Relaxed crystal structures

Mn2NF (I41/amd), relaxed in r2SCAN:
{"group": "I4_1/amd", "origin": 1, "cell": {"a": 4.264, "c": 10.3}, "sites": [["Mn", "8e", 0, 0, 0.2003], ["N", "4a", 0, 0, 0], ["F", "4b", 0, 0, 0.5]]}

Mn2NF (C2/m), relaxed in r2SCAN:
{"group": "C2/m", "cell": {"a": 5.206, "b": 3.056, "c": 11.862, "beta": 97.76}, "sites": [["Mn", "4i", 0.0767, 0, 0.2066], ["Mn", "4i", 0.2133, 0, 0.5969], ["N", "4i", 0.4337, 0, 0.3112], ["F", "4i", 0.2953, 0, 0.8913]]}

Mg2NF (P-3m1), relaxed in r2SCAN:
{"group": "P-3m1", "cell": {"a": 3.318, "c": 10.071}, "sites": [["Mg", "2d", "1/3", "2/3", 0.9091], ["Mg", "2c", 0, 0, 0.2876], ["N", "2d", "1/3", "2/3", 0.1496], ["F", "2d", "1/3", "2/3", 0.6283]]}

Mn2NF (Cmmm), relaxed in r2SCAN:
{"group": "Cmmm", "cell": {"a": 4.126, "b": 22.09, "c": 4.12}, "sites": [["Mn", "2a", 0, 0, 0], ["Mn", "2c", 0.5, 0, 0.5], ["Mn", "4i", 0, 0.5845, 0], ["Mn", "4j", 0, 0.0882, 0.5], ["Mn", "4i", 0, 0.1915, 0], ["N", "4i", 0, 0.09, 0], ["N", "4j", 0, 0.5866, 0.5], ["F", "4j", 0, 0.1856, 0.5], ["F", "4i", 0, 0.7093, 0]]}

Mn2NF (Cmmm), relaxed in r2SCAN:
{"group": "Cmmm", "cell": {"a": 4.164, "b": 111.48, "c": 4.159}, "sites": [["Mn", "2a", 0, 0, 0], ["Mn", "2c", 0.5, 0, 0.5], ["Mn", "4i", 0, 0.518, 0], ["Mn", "4j", 0, 0.018, 0.5], ["Mn", "4i", 0, 0.0361, 0], ["Mn", "4j", 0, 0.5361, 0.5], ["Mn", "4i", 0, 0.5542, 0], ["Mn", "4j", 0, 0.0542, 0.5], ["Mn", "4i", 0, 0.0723, 0], ["Mn", "4j", 0, 0.5721, 0.5], ["Mn", "4i", 0, 0.5905, 0], ["Mn", "4j", 0, 0.0904, 0.5], ["Mn", "4i", 0, 0.1086, 0], ["Mn", "4j", 0, 0.6082, 0.5], ["Mn", "4i", 0, 0.6254, 0], ["Mn", "4j", 0, 0.126, 0.5], ["Mn", "4i", 0, 0.1462, 0], ["Mn", "4i", 0, 0.6691, 0], ["Mn", "4j", 0, 0.6922, 0.5], ["Mn", "4j", 0, 0.2153, 0.5], ["Mn", "4i", 0, 0.2385, 0], ["N", "4i", 0, 0.0174, 0], ["N", "4j", 0, 0.5174, 0.5], ["N", "4i", 0, 0.5368, 0], ["N", "4j", 0, 0.0368, 0.5], ["N", "4i", 0, 0.5716, 0], ["N", "4j", 0, 0.0716, 0.5], ["N", "4i", 0, 0.0912, 0], ["N", "4j", 0, 0.5908, 0.5], ["N", "4i", 0, 0.1264, 0], ["N", "4j", 0, 0.6253, 0.5], ["F", "4j", 0, 0.1452, 0.5], ["F", "4i", 0, 0.1654, 0], ["F", "4i", 0, 0.6496, 0], ["F", "4i", 0, 0.6883, 0], ["F", "4j", 0, 0.6731, 0.5], ["F", "4j", 0, 0.7114, 0.5], ["F", "4j", 0, 0.1962, 0.5], ["F", "4j", 0, 0.2345, 0.5], ["F", "4i", 0, 0.2193, 0], ["F", "4i", 0, 0.2576, 0]]}

Mn2NF (P4/nmm), relaxed in r2SCAN:
{"group": "P4/nmm", "origin": 1, "cell": {"a": 3.059, "c": 9.257}, "sites": [["Mn", "2c", 0, 0.5, 0.8992], ["Mn", "2c", 0, 0.5, 0.3326], ["N", "2c", 0, 0.5, 0.1231], ["F", "2c", 0, 0.5, 0.5741]]}

Mn2NF (Pna21), relaxed in r2SCAN:
{"group": "Pna2_1", "cell": {"a": 6.011, "b": 6.648, "c": 5.493}, "sites": [["Mn", "4a", 0.0625, 0.0816, 0.368], ["Mn", "4a", 0.0826, 0.6617, 0.4106], ["N", "4a", 0.1165, 0.1252, 0.024], ["F", "4a", 0.0713, 0.6265, 0.0051]]}

Mn2NF (Cmcm), relaxed in r2SCAN:
{"group": "Cmcm", "cell": {"a": 4.144, "b": 66.76, "c": 4.146}, "sites": [["Mn", "4c", 0, 0.0194, 0.25], ["Mn", "4c", 0, 0.1603, 0.25], ["Mn", "4c", 0, 0.2197, 0.25], ["Mn", "4c", 0, 0.2806, 0.25], ["Mn", "4c", 0, 0.3405, 0.25], ["Mn", "4c", 0, 0.4033, 0.25], ["Mn", "4c", 0, 0.5581, 0.25], ["Mn", "4c", 0, 0.6318, 0.25], ["Mn", "4c", 0, 0.6881, 0.25], ["Mn", "4c", 0, 0.7503, 0.25], ["Mn", "4c", 0, 0.8112, 0.25], ["Mn", "4c", 0, 0.8693, 0.25], ["N", "4c", 0, 0.1318, 0.25], ["N", "4c", 0, 0.1895, 0.25], ["N", "4c", 0, 0.2501, 0.25], ["N", "4c", 0, 0.3112, 0.25], ["N", "4c", 0, 0.3701, 0.25], ["N", "4c", 0, 0.7806, 0.25], ["F", "4c", 0, 0.0515, 0.25], ["F", "4c", 0, 0.4355, 0.25], ["F", "4c", 0, 0.526, 0.25], ["F", "4c", 0, 0.5907, 0.25], ["F", "4c", 0, 0.9015, 0.25], ["F", "4c", 0, 0.9873, 0.25]]}
